Relaxed surfaces of Mg2HgTe3 (Cmc21)

Miller indices refer to the conventional cell with roughly a = 13.6 Å, b = 7.9 Å, c = 7.4 Å. A slab's termination, or an adsorbate's site, needn't be the most stable one. Unless it was free, the lattice is the bulk crystal's, which may come from another functional.

A (100) slab (4 Hg, 8 Mg and 12 Te atoms), relaxed in r2SCAN+rVV10 with the first 8 atoms held:
24
Lattice="7.4979 0 0 0 7.9051 0 0 0 25.7183" pbc="T T F"
Mg 0.001 1.312 11.71
Te 4.714 1.299 11.697
Te 0.965 6.606 11.697
Mg 3.75 6.593 11.71
Te 0.895 2.601 14.009
Hg 3.725 2.627 14.009
Te 4.644 5.304 14.009
Hg 7.474 5.278 14.009
Te 4.558 1.516 6.994
Te 0.809 6.389 6.994
Hg 7.102 0.826 7.738
Hg 3.353 7.079 7.738
Mg 3.765 2.63 9.416
Mg 0.016 5.275 9.416
Te 0.954 2.636 9.461
Te 4.703 5.269 9.461
Te 4.74 1.304 16.313
Te 0.991 6.601 16.313
Mg 0.06 1.337 16.376
Mg 3.809 6.568 16.376
Mg 3.439 3.079 17.984
Mg 7.188 4.826 17.984
Te 0.893 2.511 18.72
Te 4.642 5.394 18.72

A (110) slab (4 Hg, 8 Mg and 12 Te atoms), relaxed in r2SCAN+rVV10:
24
Lattice="7.4979 0 0 0 7.9074 0 0 0 25.738" pbc="T T F"
Te 4.622 4.471 6.993
Te 0.952 7.45 6.965
Hg 7.169 5.152 7.742
Mg 3.469 6.808 7.778
Mg 0.094 0.703 9.322
Te 4.781 0.659 9.45
Mg 3.83 3.292 9.364
Te 1.019 3.333 9.485
Te 0.974 7.248 11.629
Te 4.788 4.564 11.674
Mg 0.083 4.598 11.781
Hg 3.814 7.242 11.807
Hg 0.065 0.665 13.931
Mg 3.832 3.31 13.957
Te 4.723 0.66 14.109
Te 1.039 3.344 14.064
Te 4.768 4.574 16.253
Te 1.032 7.249 16.288
Mg 0.081 4.615 16.374
Mg 3.843 7.204 16.416
Mg 7.218 1.099 17.96
Hg 3.42 2.756 17.996
Te 0.873 3.436 18.745
Te 4.701 0.457 18.773

A (310) slab (6 Hg, 12 Mg and 18 Te atoms), relaxed in r2SCAN+rVV10:
36
Lattice="7.4979 0 0 0 13.6934 0 0 0 23.5792" pbc="T T F"
Te 0.877 1.155 6.945
Te 0.799 5.651 6.887
Te 0.884 10.338 6.876
Mg 3.375 1.141 7.89
Hg 3.302 5.75 7.888
Mg 3.376 10.255 7.872
Hg 0.296 8.016 8.289
Mg 0.123 12.582 8.331
Mg 0.116 3.388 8.381
Te 4.777 12.545 8.509
Te 4.774 3.413 8.567
Te 4.786 8.003 8.574
Te 1.064 3.461 11.033
Te 0.983 12.521 11.022
Te 1.069 7.988 11.067
Mg 3.863 3.45 11.212
Mg 3.864 7.972 11.215
Hg 3.825 12.54 11.242
Hg 0.076 1.153 12.337
Mg 0.115 5.721 12.364
Mg 0.114 10.243 12.367
Te 4.818 5.706 12.512
Te 4.813 10.233 12.547
Te 4.732 1.172 12.557
Te 1.037 5.691 15.006
Te 1.025 10.281 15.013
Te 1.028 1.148 15.07
Mg 3.872 1.111 15.249
Mg 3.865 10.305 15.198
Hg 4.045 5.678 15.29
Mg 7.125 3.438 15.708
Hg 7.051 7.944 15.691
Mg 7.124 12.552 15.689
Te 4.626 12.538 16.634
Te 4.633 3.356 16.704
Te 4.548 8.043 16.692

A (010) slab (6 Hg, 12 Mg and 18 Te atoms), relaxed in r2SCAN+rVV10:
36
Lattice="7.4979 0 0 0 13.6973 0 0 0 23.5802" pbc="T T F"
Te 4.63 2.372 6.868
Te 4.541 6.849 6.914
Te 4.63 11.326 6.868
Mg 7.126 2.276 7.865
Hg 7.036 6.849 7.916
Mg 7.126 11.422 7.865
Hg 4.076 0 8.216
Mg 3.87 4.582 8.377
Mg 3.87 9.115 8.377
Te 1.043 0 8.479
Te 1.026 4.55 8.585
Te 1.026 9.147 8.585
Te 4.727 0 11.039
Te 4.809 4.555 11.034
Te 4.809 9.142 11.034
Hg 0.069 0 11.171
Mg 0.109 4.558 11.239
Mg 0.109 9.14 11.239
Mg 3.858 2.291 12.341
Mg 3.858 11.406 12.341
Hg 3.818 6.849 12.409
Te 1.06 2.294 12.546
Te 0.978 6.849 12.541
Te 1.06 11.404 12.546
Te 4.775 2.299 14.995
Te 4.775 11.399 14.995
Te 4.791 6.849 15.101
Mg 0.121 2.266 15.203
Mg 0.121 11.431 15.203
Hg 0.327 6.849 15.364
Hg 3.287 0 15.665
Mg 3.377 4.573 15.715
Mg 3.377 9.124 15.715
Te 0.792 0 16.666
Te 0.881 4.477 16.712
Te 0.881 9.22 16.712

A (100) slab (8 Hg, 16 Mg and 24 Te atoms), relaxed in r2SCAN+rVV10:
48
Lattice="7.4979 0 0 0 15.8103 0 0 0 28.0173" pbc="T T F"
Te 4.597 1.533 7.058
Te 0.849 14.277 7.058
Hg 7.112 0.779 7.8
Hg 3.363 15.031 7.8
Te 4.66 5.434 9.234
Te 0.911 10.377 9.234
Mg 3.882 2.8 9.442
Mg 0.133 13.01 9.442
Te 1.039 2.626 9.464
Te 4.788 13.184 9.464
Mg 7.182 4.956 10.001
Mg 3.433 10.854 10.001
Mg 3.834 6.512 11.616
Mg 0.085 9.298 11.616
Mg 0.127 1.275 11.737
Te 4.822 1.346 11.67
Te 1.026 6.639 11.701
Te 4.775 9.171 11.701
Te 1.073 14.464 11.67
Mg 3.876 14.536 11.737
Te 1.011 2.613 14.009
Hg 3.862 2.643 14.009
Hg 0.053 5.302 14.009
Te 4.712 5.339 14.009
Te 0.963 10.472 14.009
Hg 3.802 10.508 14.009
Hg 0.113 13.167 14.009
Te 4.76 13.197 14.009
Mg 0.127 1.275 16.28
Te 4.822 1.346 16.348
Te 1.026 6.639 16.317
Te 4.775 9.171 16.317
Te 1.073 14.464 16.348
Mg 3.876 14.536 16.28
Mg 3.834 6.512 16.402
Mg 0.085 9.298 16.402
Mg 7.182 4.956 18.017
Mg 3.433 10.854 18.017
Te 1.039 2.626 18.554
Mg 3.882 2.8 18.575
Mg 0.133 13.01 18.575
Te 4.788 13.184 18.554
Te 4.66 5.434 18.784
Te 0.911 10.377 18.784
Hg 7.112 0.779 20.217
Hg 3.363 15.031 20.217
Te 4.597 1.533 20.96
Te 0.849 14.277 20.96
